Relaxed structures from a DFT study of H on N's site at the perfect basal screw dislocation in GaN (P63mc)

They can include metastable forms and reference structures, such as a clean host or a free molecule. Learned potentials proposed many of the starting structures, and made any amorphous part.

The defect in the dipole's cell (Ga288HN287, charge -2), relaxed in r2SCAN:
576
Lattice="16.6421 -15.5336 1.5917 16.5744 15.5336 -1.592 0 0 12.7345" pbc="T T T"
N 23.259 7.481 -0.7
Ga 10.366 8.066 -0.618
N 12.209 7.435 -0.465
Ga 21.424 8.111 -0.529
N 21.431 10.065 -0.495
Ga 12.205 10.669 -0.463
N 21.402 4.926 -0.445
Ga 12.219 5.491 -0.418
N 17.731 7.469 -0.416
Ga 15.891 8.097 -0.398
N 15.895 10.045 -0.387
Ga 17.729 10.691 -0.389
N 15.895 4.867 -0.329
Ga 17.73 5.517 -0.348
N 17.73 12.64 -0.307
Ga 15.886 13.273 -0.271
N 12.205 2.257 -0.196
N 17.714 2.281 -0.185
Ga 15.888 2.917 -0.174
N 15.918 -0.317 0.104
Ga 17.749 0.33 0.055
Ga 23.092 0.458 0.146
Ga 12.247 0.313 0.166
N 3.859 2.278 0.223
Ga 15.935 -2.266 0.275
Ga 29.704 2.893 0.268
N 12.251 -2.917 0.379
Ga 21.435 -2.272 0.351
N 10.435 -0.325 0.37
N 25.959 2.26 0.418
Ga 10.418 -2.269 0.528
Ga 23.282 -4.891 0.637
N 23.219 -2.981 0.605
Ga 7.608 2.899 0.567
N 7.611 4.845 0.616
N 10.408 -5.489 0.655
Ga 26.047 5.488 0.658
Ga 6.7 -4.841 0.939
Ga 24.167 2.961 0.93
N 24.205 4.922 0.932
Ga 24.2 8.089 0.88
N 27.019 -5.531 0.953
N 6.69 -2.884 0.967
Ga 9.442 5.48 0.968
N 9.432 7.426 0.963
Ga 26.992 -2.254 1.121
N 20.49 7.496 1.076
Ga 13.132 8.082 1.134
N 13.139 10.024 1.133
Ga 20.499 10.689 1.116
N 28.855 -2.934 1.247
Ga 4.852 -2.266 1.183
N 9.392 2.241 1.24
N 13.146 4.85 1.195
N 18.65 4.886 1.245
Ga 20.483 5.547 1.152
N 14.975 7.451 1.194
Ga 18.651 8.111 1.171
N 18.656 10.06 1.193
Ga 14.968 10.681 1.208
N 26.98 -0.377 1.256
Ga 6.645 0.351 1.328
N 20.467 2.296 1.3
Ga 14.98 5.502 1.254
N 14.975 12.628 1.305
Ga 18.652 13.275 1.293
N 4.839 -0.315 1.405
N 14.97 2.27 1.437
Ga 13.138 2.906 1.386
Ga 18.648 2.929 1.38
H 24.656 -1.094 1.492
N 32.534 -0.312 1.499
Ga 1.138 0.334 1.508
Ga 28.726 0.295 1.504
Ga 20.51 0.338 1.616
N 18.668 -0.306 1.668
Ga 15.009 0.322 1.685
N 14.984 -13.257 1.767
Ga 18.674 -12.609 1.775
N 13.181 -0.323 1.773
N 28.762 2.256 1.849
N 18.695 -10.66 1.927
Ga 14.999 -10.036 1.947
N 15.014 -2.907 1.888
Ga 13.178 -2.272 1.943
Ga 18.703 -2.254 1.872
Ga 4.793 2.927 1.852
N 13.167 -10.68 2.025
Ga 20.531 -10.022 2.009
N 15.007 -8.081 2.001
Ga 18.697 -7.432 2.01
N 18.7 -5.485 1.988
Ga 15.013 -4.858 1.987
N 20.531 -2.893 1.979
Ga 9.449 0.316 1.954
N 6.589 2.241 2.033
N 20.532 -8.079 2.101
Ga 13.163 -7.454 2.076
N 13.175 -5.5 2.076
Ga 20.546 -4.839 2.055
Ga 26.892 2.808 2.067
N 9.467 -8.078 2.247
N 9.465 -2.901 2.162
Ga 24.316 -2.404 2.223
N 26.963 4.819 2.219
Ga 6.663 5.488 2.198
Ga 24.237 -7.452 2.308
N 24.249 -5.505 2.271
Ga 9.473 -4.854 2.26
N 7.634 -5.481 2.507
Ga 7.642 -2.254 2.548
Ga 23.382 0.508 2.526
N 23.262 7.468 2.49
Ga 26.115 -4.905 2.555
N 23.217 2.512 2.626
N 10.387 4.84 2.6
Ga 23.264 5.497 2.559
Ga 10.374 8.054 2.575
N 26.147 -3 2.699
N 21.397 4.939 2.74
N 12.216 7.429 2.72
Ga 21.429 8.104 2.659
N 21.431 10.061 2.69
Ga 12.216 10.666 2.723
N 3.918 -2.891 2.774
N 7.692 -0.311 2.764
Ga 10.378 2.9 2.83
Ga 21.397 2.983 2.844
Ga 12.222 5.487 2.766
Ga 17.739 5.514 2.838
N 17.734 7.467 2.77
Ga 15.894 8.095 2.786
N 15.897 10.044 2.797
Ga 17.731 10.691 2.796
Ga 29.768 -2.267 2.858
N 15.902 4.867 2.857
N 17.732 12.641 2.877
Ga 15.888 13.275 2.911
N 29.77 -0.321 3.047
Ga 3.897 0.343 3.046
N 12.205 2.257 2.988
N 17.732 2.285 3.003
Ga 15.901 2.917 3.012
N 2.076 -0.309 3.07
Ga 31.582 0.327 3.1
N 21.557 -0.27 3.191
Ga 17.781 0.336 3.247
N 17.75 -13.253 3.345
N 15.942 -0.312 3.292
Ga 15.911 -12.617 3.366
Ga 12.247 0.314 3.35
N 3.858 2.278 3.404
Ga 29.71 2.911 3.429
N 15.934 -10.665 3.523
Ga 17.768 -10.021 3.523
N 17.778 -2.893 3.479
Ga 15.944 -2.262 3.461
Ga 21.537 -2.206 3.53
N 21.463 -10.659 3.6
Ga 12.215 -10.058 3.635
N 17.773 -8.071 3.596
Ga 15.932 -7.44 3.589
N 15.941 -5.489 3.58
Ga 17.782 -4.842 3.568
N 12.249 -2.916 3.562
N 10.435 -0.324 3.554
Ga 25.537 0.348 3.635
N 12.233 -8.092 3.674
Ga 21.472 -7.433 3.699
N 21.486 -5.484 3.662
Ga 12.246 -4.865 3.671
Ga 10.417 -2.269 3.711
Ga 7.607 2.9 3.749
Ga 10.395 -7.449 3.825
N 10.406 -5.491 3.84
Ga 23.33 -4.837 3.847
N 23.352 -2.876 3.839
N 25.972 2.335 3.754
N 7.611 4.846 3.799
Ga 26.042 5.482 3.843
N 23.304 -8.097 3.878
Ga 6.699 -4.844 4.122
Ga 24.2 8.088 4.063
N 27.037 -5.55 4.161
N 6.688 -2.885 4.15
Ga 24.168 2.948 4.196
N 24.198 4.918 4.161
Ga 9.442 5.479 4.154
N 9.432 7.424 4.152
Ga 27.051 -2.258 4.31
Ga 20.497 5.536 4.345
N 20.494 7.488 4.269
Ga 13.135 8.081 4.319
N 13.145 10.024 4.32
Ga 20.499 10.689 4.299
N 28.884 -2.928 4.436
Ga 4.851 -2.266 4.366
N 9.391 2.242 4.423
N 13.147 4.851 4.38
N 18.661 4.883 4.435
Ga 14.982 5.501 4.438
N 14.976 7.45 4.378
Ga 18.655 8.107 4.356
N 18.658 10.058 4.377
Ga 14.973 10.681 4.394
Ga 6.642 0.352 4.511
N 20.499 2.303 4.487
N 14.985 12.628 4.493
Ga 18.652 13.275 4.477
N 4.837 -0.315 4.587
N 27.098 -0.331 4.615
N 14.972 2.27 4.617
Ga 13.139 2.906 4.569
Ga 18.67 2.926 4.568
N 32.533 -0.309 4.674
Ga 1.14 0.335 4.687
Ga 28.857 0.337 4.669
N 18.757 -0.294 4.838
Ga 20.63 0.358 4.768
N 14.985 -13.255 4.943
Ga 15.014 0.322 4.864
Ga 18.674 -12.607 4.954
Ga 18.738 -2.245 5.043
N 13.185 -0.323 4.955
N 28.815 2.285 5.034
Ga 4.791 2.928 5.034
N 18.697 -10.657 5.107
Ga 15.002 -10.03 5.124
N 15.015 -2.906 5.068
N 20.574 -2.876 5.134
Ga 13.179 -2.272 5.125
Ga 9.446 0.316 5.136
N 13.169 -10.667 5.203
Ga 20.534 -10.016 5.187
N 15.009 -8.076 5.182
Ga 18.702 -7.428 5.189
N 18.715 -5.478 5.166
Ga 15.015 -4.856 5.168
Ga 20.561 -4.828 5.229
N 6.587 2.242 5.215
N 20.538 -8.07 5.275
Ga 13.165 -7.451 5.252
N 13.176 -5.497 5.256
N 9.463 -2.902 5.344
Ga 26.978 2.935 5.262
N 9.465 -8.08 5.431
Ga 9.472 -4.855 5.443
N 26.993 4.889 5.419
Ga 6.661 5.489 5.38
Ga 24.241 -7.45 5.492
N 24.258 -5.503 5.462
Ga 24.34 -2.262 5.485
N 24.605 -0.383 5.496
N 7.633 -5.482 5.692
Ga 26.109 -4.885 5.731
Ga 7.64 -2.253 5.731
N 23.262 7.476 5.684
N 10.387 4.84 5.784
Ga 23.271 5.518 5.757
Ga 10.368 8.069 5.76
Ga 21.427 8.11 5.846
N 26.139 -2.966 5.863
N 7.689 -0.31 5.946
N 23.222 2.274 5.886
N 21.425 4.898 5.933
Ga 12.219 5.492 5.948
N 12.211 7.437 5.903
N 21.432 10.064 5.875
Ga 12.217 10.66 5.909
N 3.917 -2.891 5.958
Ga 10.377 2.901 6.012
N 15.902 4.865 6.041
Ga 17.738 5.513 6.02
N 17.734 7.465 5.953
Ga 15.894 8.095 5.971
N 15.898 10.044 5.984
Ga 17.733 10.689 5.981
Ga 29.784 -2.262 6.052
Ga 21.42 2.94 6.058
N 17.734 12.639 6.064
Ga 15.892 13.273 6.103
Ga 3.897 0.343 6.229
N 12.203 2.257 6.168
N 17.734 2.28 6.177
Ga 15.902 2.914 6.19
N 2.074 -0.308 6.253
N 29.806 -0.315 6.251
Ga 26.183 0.279 6.321
Ga 31.616 0.329 6.295
Ga 17.8 0.331 6.405
N 17.753 -13.252 6.524
Ga 15.915 -12.614 6.543
N 15.956 -0.312 6.463
N 21.494 -0.305 6.465
Ga 12.244 0.314 6.529
Ga 23.291 0.381 6.523
N 17.789 -2.892 6.643
Ga 15.951 -2.263 6.635
N 3.857 2.278 6.586
Ga 29.748 2.919 6.62
N 15.936 -10.662 6.701
Ga 17.77 -10.02 6.702
Ga 17.787 -4.842 6.745
N 12.248 -2.917 6.742
Ga 21.504 -2.257 6.738
N 10.432 -0.324 6.735
N 21.461 -10.657 6.78
Ga 12.247 -10.027 6.821
N 17.776 -8.07 6.774
Ga 15.935 -7.438 6.77
N 15.945 -5.487 6.76
N 21.479 -5.485 6.844
N 12.242 -8.072 6.857
Ga 21.469 -7.434 6.88
Ga 12.247 -4.866 6.852
Ga 10.416 -2.268 6.892
N 26.039 2.248 6.855
Ga 7.606 2.899 6.932
Ga 10.397 -7.449 7.006
N 10.406 -5.491 7.022
Ga 23.324 -4.844 7.031
N 23.32 -2.902 7.021
N 7.61 4.844 6.981
Ga 26.048 5.507 7.032
N 23.302 -8.095 7.06
Ga 24.201 8.106 7.25
N 27.026 -5.526 7.346
Ga 6.699 -4.84 7.304
N 6.688 -2.883 7.334
N 24.216 4.868 7.333
Ga 9.441 5.481 7.336
N 9.429 7.427 7.333
Ga 24.227 2.901 7.387
N 20.494 7.477 7.448
Ga 4.851 -2.265 7.55
Ga 27.05 -2.297 7.508
Ga 20.497 5.523 7.525
Ga 13.131 8.083 7.504
Ga 18.656 8.104 7.538
N 13.14 10.027 7.508
Ga 20.499 10.691 7.483
N 28.885 -2.934 7.621
N 9.39 2.241 7.606
N 13.143 4.853 7.562
N 18.658 4.881 7.617
Ga 14.977 5.503 7.618
N 14.973 7.451 7.561
N 18.66 10.055 7.561
Ga 14.971 10.679 7.58
Ga 6.642 0.352 7.694
N 20.474 2.288 7.681
Ga 13.135 2.908 7.749
N 14.978 12.626 7.68
Ga 18.654 13.275 7.664
N 27.138 -0.369 7.82
N 4.836 -0.314 7.771
N 14.967 2.269 7.793
Ga 18.652 2.926 7.751
N 32.543 -0.312 7.873
Ga 1.147 0.334 7.877
Ga 28.904 0.323 7.889
N 18.703 -0.307 8.031
Ga 15.007 0.321 8.033
Ga 20.539 0.347 8.01
N 15.012 -13.254 8.131
Ga 18.674 -12.608 8.137
N 13.18 -0.324 8.131
N 15.015 -2.907 8.242
Ga 18.71 -2.257 8.231
N 28.833 2.275 8.212
Ga 4.789 2.925 8.217
N 18.695 -10.658 8.289
Ga 15.015 -10.026 8.309
N 18.705 -5.485 8.348
Ga 15.016 -4.856 8.348
N 20.541 -2.895 8.326
Ga 13.178 -2.273 8.303
Ga 9.447 0.316 8.319
N 13.184 -10.662 8.389
Ga 20.532 -10.019 8.369
N 15.013 -8.074 8.364
Ga 13.171 -7.444 8.438
Ga 18.698 -7.433 8.372
N 13.177 -5.493 8.44
Ga 20.549 -4.844 8.417
N 6.587 2.242 8.399
Ga 26.995 2.914 8.415
N 20.535 -8.074 8.456
N 9.464 -2.899 8.527
N 24.35 -0.309 8.458
N 9.462 -8.068 8.619
N 24.245 -5.508 8.646
Ga 9.475 -4.85 8.626
Ga 24.267 -2.237 8.636
N 26.997 4.871 8.585
Ga 6.659 5.481 8.562
Ga 24.235 -7.453 8.676
N 7.635 -5.471 8.876
Ga 26.082 -4.869 8.917
Ga 7.641 -2.252 8.914
Ga 23.268 5.512 8.924
N 23.263 7.471 8.856
Ga 10.363 8.075 8.94
N 26.077 -2.934 9.036
N 10.386 4.838 8.966
Ga 21.427 8.108 9.024
N 3.919 -2.89 9.143
N 7.69 -0.309 9.129
N 23.199 2.264 9.055
N 21.421 4.896 9.113
Ga 12.217 5.493 9.132
N 12.205 7.438 9.086
N 17.731 7.466 9.135
N 21.433 10.062 9.057
Ga 12.201 10.669 9.093
Ga 29.777 -2.269 9.249
Ga 10.377 2.899 9.195
Ga 21.404 2.937 9.241
N 15.895 4.867 9.222
Ga 17.731 5.515 9.201
Ga 15.891 8.096 9.154
N 15.897 10.044 9.167
Ga 17.732 10.689 9.163
N 17.733 12.638 9.247
Ga 26.045 0.308 9.34
Ga 15.889 13.273 9.288
N 2.078 -0.309 9.443
Ga 3.899 0.343 9.415
N 12.204 2.256 9.351
N 17.71 2.281 9.356
Ga 15.885 2.917 9.371
N 29.811 -0.325 9.462
Ga 31.617 0.327 9.495
N 15.914 -0.318 9.642
Ga 17.741 0.332 9.585
N 17.76 -13.253 9.712
Ga 15.924 -12.614 9.736
N 21.433 -0.312 9.658
Ga 12.246 0.313 9.712
N 17.765 -2.905 9.825
Ga 15.933 -2.266 9.818
Ga 23.244 0.362 9.808
N 3.858 2.278 9.773
Ga 29.742 2.911 9.816
N 15.938 -10.663 9.889
Ga 17.772 -10.023 9.888
N 15.936 -5.491 9.944
Ga 17.776 -4.851 9.929
N 12.251 -2.915 9.926
Ga 21.466 -2.264 9.93
N 10.434 -0.324 9.918
N 21.458 -10.662 9.963
Ga 12.253 -10.03 10.003
N 12.243 -8.075 10.04
N 17.773 -8.074 9.957
Ga 15.933 -7.44 9.956
N 21.469 -5.5 10.028
Ga 12.25 -4.863 10.037
N 25.998 2.265 9.979
Ga 21.466 -7.445 10.064
Ga 10.418 -2.267 10.076
Ga 7.607 2.898 10.117
N 23.297 -8.107 10.24
Ga 10.402 -7.44 10.192
N 10.409 -5.486 10.205
Ga 23.309 -4.842 10.211
N 23.288 -2.898 10.19
N 7.609 4.843 10.166
Ga 26.051 5.506 10.206
Ga 24.201 8.101 10.428
N 27.012 -5.518 10.52
Ga 6.699 -4.836 10.489
N 6.689 -2.881 10.518
Ga 24.196 2.947 10.529
N 24.215 4.902 10.496
Ga 9.442 5.477 10.518
N 9.429 7.421 10.512
N 20.49 7.485 10.625
Ga 4.852 -2.264 10.734
Ga 27 -2.268 10.686
N 13.142 4.852 10.745
Ga 20.486 5.534 10.7
N 14.971 7.452 10.744
Ga 13.13 8.085 10.685
Ga 18.652 8.107 10.72
N 13.137 10.027 10.684
N 18.659 10.057 10.744
Ga 20.499 10.691 10.666
N 28.845 -2.924 10.803
N 9.392 2.241 10.79
N 18.647 4.886 10.796
Ga 14.976 5.503 10.803
Ga 14.965 10.682 10.76
Ga 18.654 13.275 10.846
N 27.018 -0.333 10.886
Ga 6.644 0.352 10.879
N 20.436 2.29 10.852
Ga 13.134 2.907 10.934
Ga 18.626 2.932 10.929
N 14.968 12.628 10.858
N 4.838 -0.313 10.956
N 14.965 2.27 10.982
N 32.543 -0.313 11.065
Ga 1.145 0.334 11.066
Ga 28.819 0.308 11.062
N 18.622 -0.317 11.197
Ga 15.002 0.32 11.227
Ga 20.441 0.341 11.169
N 15.009 -13.256 11.319
Ga 18.674 -12.61 11.326
N 13.176 -0.324 11.319
N 15.013 -2.908 11.433
Ga 18.683 -2.263 11.412
N 28.796 2.266 11.388
Ga 4.791 2.926 11.403
N 18.693 -10.661 11.477
Ga 15.012 -10.03 11.496
N 18.688 -5.496 11.533
Ga 15.015 -4.858 11.536
N 20.5 -2.926 11.498
Ga 13.177 -2.273 11.491
Ga 9.449 0.316 11.504
N 13.181 -10.668 11.574
Ga 20.53 -10.025 11.554
N 15.012 -8.077 11.55
N 20.529 -8.083 11.639
Ga 13.169 -7.448 11.626
Ga 18.692 -7.441 11.558
N 13.176 -5.496 11.626
Ga 20.532 -4.864 11.598
N 24.246 -0.303 11.562
N 6.588 2.241 11.584
Ga 26.954 2.897 11.581
N 9.466 -2.899 11.712
Ga 6.661 5.484 11.749
N 9.466 -8.068 11.797
N 24.237 -5.529 11.814
Ga 9.475 -4.851 11.81
Ga 24.213 -2.241 11.834
N 26.985 4.86 11.76
Ga 24.233 -7.467 11.853
N 7.635 -5.474 12.057
Ga 26.065 -4.866 12.096
Ga 7.643 -2.253 12.099
N 23.168 2.367 12.138
Ga 23.259 5.522 12.098
N 26.036 -2.938 12.209
N 10.387 4.838 12.15
N 3.919 -2.89 12.325
N 7.692 -0.309 12.314
Ga 29.759 -2.261 12.428
Ga 10.378 2.899 12.381
Ga 21.374 2.973 12.392
Ga 25.983 0.292 12.514
N 2.08 -0.309 12.627
N 29.772 -0.321 12.626
Ga 3.9 0.343 12.6
N 21.297 -0.348 12.745
Ga 31.581 0.325 12.671
N 17.755 -13.253 12.899
Ga 15.916 -12.617 12.927
N 17.769 -2.901 13.026
N 15.935 -10.665 13.077
Ga 17.769 -10.024 13.076
N 17.772 -8.075 13.148
Ga 15.931 -7.442 13.143
N 15.936 -5.492 13.132
Ga 17.777 -4.85 13.119
N 21.459 -10.66 13.15
Ga 12.242 -10.042 13.187
N 12.24 -8.083 13.224
N 21.441 -5.522 13.214
Ga 12.249 -4.866 13.223
Ga 21.455 -7.457 13.25
N 23.297 -8.102 13.429
Ga 10.399 -7.446 13.378
